Relaxed surfaces of AuPdBi3 (Pm)

Miller indices refer to the conventional cell with roughly a = 7.8 Å, b = 4.3 Å, c = 15.3 Å, beta = 97.0°. A slab's termination, or an adsorbate's site, needn't be the most stable one. Unless it was free, the lattice is the bulk crystal's, which may come from another functional.

A (001) slab (4 Au, 12 Bi and 4 Pd atoms), relaxed in r2SCAN with the first 10 atoms held:
20
Lattice="4.3355 0 0 0 7.8683 0 0 0 27.4179" pbc="T T F"
Bi 0 6.012 6.077
Bi 2.168 1.558 6.335
Au 2.168 4.352 6.755
Au 0 0.396 7.782
Bi 0 3.29 8.548
Bi 2.168 6.255 9.191
Au 2.168 1.283 9.619
Pd 0 5.266 10.848
Bi 0 0.152 11.277
Bi 2.168 3.554 11.409
Bi 0 5.262 13.669
Bi 2.168 0.413 14.119
Au 2.168 3.32 14.266
Pd 0 7.276 15.663
Bi 0 2.245 16.312
Bi 2.168 5.443 16.661
Pd 2.168 0.493 17.233
Pd 0 4.35 18.221
Bi 0 7.17 18.604
Bi 2.168 2.723 18.956

A (001) slab with H added as an adsorbate (8 Au, 24 Bi, 1 H and 8 Pd atoms), relaxed in r2SCAN with the first 20 atoms held:
41
Lattice="-8.671 0 0 -4.3355 -7.8683 0 0 0 27.4179" pbc="T T F"
Bi -8.671 -1.857 6.077
Bi -4.335 -1.857 6.077
Bi -10.839 -6.31 6.335
Bi -6.503 -6.31 6.335
Au -6.503 -3.516 6.755
Au -2.168 -3.516 6.755
Au -8.671 -7.472 7.782
Au -4.335 -7.472 7.782
Bi -8.671 -4.578 8.548
Bi -4.335 -4.578 8.548
Bi -6.503 -1.613 9.191
Bi -2.168 -1.613 9.191
Au -10.839 -6.585 9.619
Au -6.503 -6.585 9.619
Pd -8.671 -2.602 10.848
Pd -4.335 -2.602 10.848
Bi -8.671 -7.716 11.277
Bi -4.335 -7.716 11.277
Bi -10.839 -4.314 11.409
Bi -6.503 -4.314 11.409
Bi -8.671 -2.587 13.687
Bi -4.335 -2.623 13.692
Bi -10.794 -7.458 14.086
Bi -6.548 -7.458 14.086
Au -10.821 -4.55 14.266
Au -6.521 -4.55 14.266
Pd -8.671 -0.53 15.621
Pd -4.335 -0.586 15.695
Bi -8.671 -5.558 16.277
Bi -4.335 -5.516 16.29
Bi -6.539 -2.365 16.642
Bi -2.132 -2.365 16.642
Pd -10.87 -7.312 17.19
Pd -6.472 -7.312 17.19
Pd -8.671 -3.463 18.212
Pd -4.335 -3.459 18.264
Bi -8.671 -0.629 18.602
Bi -4.335 -0.508 18.629
Bi -10.828 -5.115 18.952
Bi -6.514 -5.115 18.952
H -4.335 -2.52 19.609

A (001) slab with H added as an adsorbate (8 Au, 24 Bi, 1 H and 8 Pd atoms), relaxed in r2SCAN with the first 20 atoms held:
41
Lattice="-8.671 0 0 -4.3355 -7.8683 0 0 0 27.4179" pbc="T T F"
Bi -8.671 -1.857 6.077
Bi -4.335 -1.857 6.077
Bi -10.839 -6.31 6.335
Bi -6.503 -6.31 6.335
Au -6.503 -3.516 6.755
Au -2.168 -3.516 6.755
Au -8.671 -7.472 7.782
Au -4.335 -7.472 7.782
Bi -8.671 -4.578 8.548
Bi -4.335 -4.578 8.548
Bi -6.503 -1.613 9.191
Bi -2.168 -1.613 9.191
Au -10.839 -6.585 9.619
Au -6.503 -6.585 9.619
Pd -8.671 -2.602 10.848
Pd -4.335 -2.602 10.848
Bi -8.671 -7.716 11.277
Bi -4.335 -7.716 11.277
Bi -10.839 -4.314 11.409
Bi -6.503 -4.314 11.409
Bi -8.609 -2.588 13.693
Bi -4.397 -2.588 13.693
Bi -10.839 -7.407 14.085
Bi -6.503 -7.316 14.094
Au -10.839 -4.511 14.277
Au -6.503 -4.486 14.375
Pd -8.69 -0.502 15.635
Pd -4.316 -0.502 15.635
Bi -2.168 -2.234 16.347
Bi -8.836 -5.577 16.417
Bi -4.171 -5.577 16.417
Bi -6.503 -2.431 16.75
Pd -10.839 -7.514 17.234
Pd -6.503 -7.129 17.203
Pd -9.172 -3.486 18.429
Pd -3.834 -3.486 18.429
Bi -8.775 -0.657 18.571
Bi -4.231 -0.657 18.571
Bi -6.503 -4.815 18.892
H -2.168 -3.094 18.907
Bi -10.839 -5.606 19.243

A (001) slab with CO added as an adsorbate (8 Au, 24 Bi, 1 C, 1 O and 8 Pd atoms), relaxed in r2SCAN with the first 20 atoms held:
42
Lattice="-8.671 0 0 -4.3355 -7.8683 0 0 0 27.4179" pbc="T T F"
Bi -8.671 -1.857 6.077
Bi -4.335 -1.857 6.077
Bi -10.839 -6.31 6.335
Bi -6.503 -6.31 6.335
Au -6.503 -3.516 6.755
Au -2.168 -3.516 6.755
Au -8.671 -7.472 7.782
Au -4.335 -7.472 7.782
Bi -8.671 -4.578 8.548
Bi -4.335 -4.578 8.548
Bi -6.503 -1.613 9.191
Bi -2.168 -1.613 9.191
Au -10.839 -6.585 9.619
Au -6.503 -6.585 9.619
Pd -8.671 -2.602 10.848
Pd -4.335 -2.602 10.848
Bi -8.671 -7.716 11.277
Bi -4.335 -7.716 11.277
Bi -10.839 -4.314 11.409
Bi -6.503 -4.314 11.409
Bi -8.671 -2.564 13.669
Bi -4.335 -2.643 13.695
Bi -10.78 -7.454 14.063
Bi -6.562 -7.454 14.063
Au -10.765 -4.538 14.286
Au -6.576 -4.538 14.286
Pd -4.335 -0.633 15.649
Pd -8.671 -0.524 15.58
Bi -4.335 -5.574 16.165
Bi -8.671 -5.478 16.492
Bi -6.584 -2.393 16.693
Bi -2.087 -2.393 16.693
Pd -10.812 -7.335 17.113
Pd -6.53 -7.335 17.113
Pd -4.335 -3.492 18.102
Bi -4.335 -0.709 18.54
Pd -8.671 -3.552 18.649
Bi -8.671 -0.458 18.55
Bi -11.027 -5.259 18.973
Bi -6.315 -5.259 18.973
C -8.671 -3.111 20.531
O -8.671 -2.95 21.663

A (001) slab with CO added as an adsorbate (8 Au, 24 Bi, 1 C, 1 O and 8 Pd atoms), relaxed in r2SCAN with the first 20 atoms held:
42
Lattice="-8.671 0 0 -4.3355 -7.8683 0 0 0 27.4179" pbc="T T F"
Bi -10.839 -5.085 5.951
Bi -6.503 -5.085 5.951
Bi -8.671 -0.628 6.312
Bi -4.335 -0.628 6.312
Pd -8.671 -3.454 6.68
Pd -4.335 -3.454 6.68
Pd -10.839 -7.312 7.685
Pd -6.503 -7.312 7.685
Bi -6.503 -2.352 8.239
Bi -2.168 -2.352 8.239
Bi -8.671 -5.562 8.591
Bi -4.335 -5.562 8.591
Pd -8.671 -0.527 9.271
Pd -4.335 -0.527 9.271
Au -10.839 -4.471 10.584
Au -6.503 -4.471 10.584
Bi -10.839 -7.383 10.821
Bi -6.503 -7.383 10.821
Bi -8.671 -2.59 11.225
Bi -4.335 -2.59 11.225
Bi -10.844 -4.225 13.526
Bi -6.498 -4.225 13.526
Bi -8.671 -7.599 13.613
Bi -4.335 -7.606 13.611
Pd -8.671 -2.487 14.002
Pd -4.335 -2.474 14.009
Au -10.859 -6.475 15.341
Au -6.483 -6.475 15.341
Bi -6.514 -1.503 15.642
Bi -2.157 -1.503 15.642
Bi -8.671 -4.395 16.408
Bi -4.335 -4.383 16.443
Au -8.671 -7.311 17.078
Au -4.335 -7.248 17.196
Au -6.501 -3.299 18.167
Au -2.17 -3.299 18.167
Bi -10.79 -6.118 18.57
Bi -6.552 -6.118 18.57
Bi -8.671 -1.657 18.845
Bi -4.335 -1.635 18.841
C -4.335 -5.149 20.847
O -4.335 -4.678 21.875

A (001) slab (8 Au, 24 Bi and 8 Pd atoms), relaxed in r2SCAN with the first 20 atoms held:
40
Lattice="-8.671 0 0 -4.3355 -7.8683 0 0 0 27.4179" pbc="T T F"
Bi -8.671 -1.857 6.077
Bi -4.335 -1.857 6.077
Bi -10.839 -6.31 6.335
Bi -6.503 -6.31 6.335
Au -6.503 -3.516 6.755
Au -2.168 -3.516 6.755
Au -8.671 -7.472 7.782
Au -4.335 -7.472 7.782
Bi -8.671 -4.578 8.548
Bi -4.335 -4.578 8.548
Bi -6.503 -1.613 9.191
Bi -2.168 -1.613 9.191
Au -10.839 -6.585 9.619
Au -6.503 -6.585 9.619
Pd -8.671 -2.602 10.848
Pd -4.335 -2.602 10.848
Bi -8.671 -7.716 11.277
Bi -4.335 -7.716 11.277
Bi -10.839 -4.314 11.409
Bi -6.503 -4.314 11.409
Bi -8.671 -2.658 13.685
Bi -4.335 -2.654 13.686
Bi -10.837 -7.504 14.092
Bi -6.505 -7.504 14.092
Au -10.839 -4.594 14.27
Au -6.503 -4.594 14.27
Pd -8.671 -0.615 15.647
Pd -4.335 -0.619 15.648
Bi -8.671 -5.65 16.306
Bi -4.335 -5.648 16.303
Bi -6.506 -2.451 16.673
Bi -2.165 -2.451 16.673
Pd -10.838 -7.414 17.218
Pd -6.504 -7.414 17.218
Pd -8.671 -3.558 18.234
Pd -4.335 -3.558 18.227
Bi -8.671 -0.73 18.597
Bi -4.335 -0.727 18.597
Bi -10.839 -5.209 18.956
Bi -6.503 -5.209 18.956
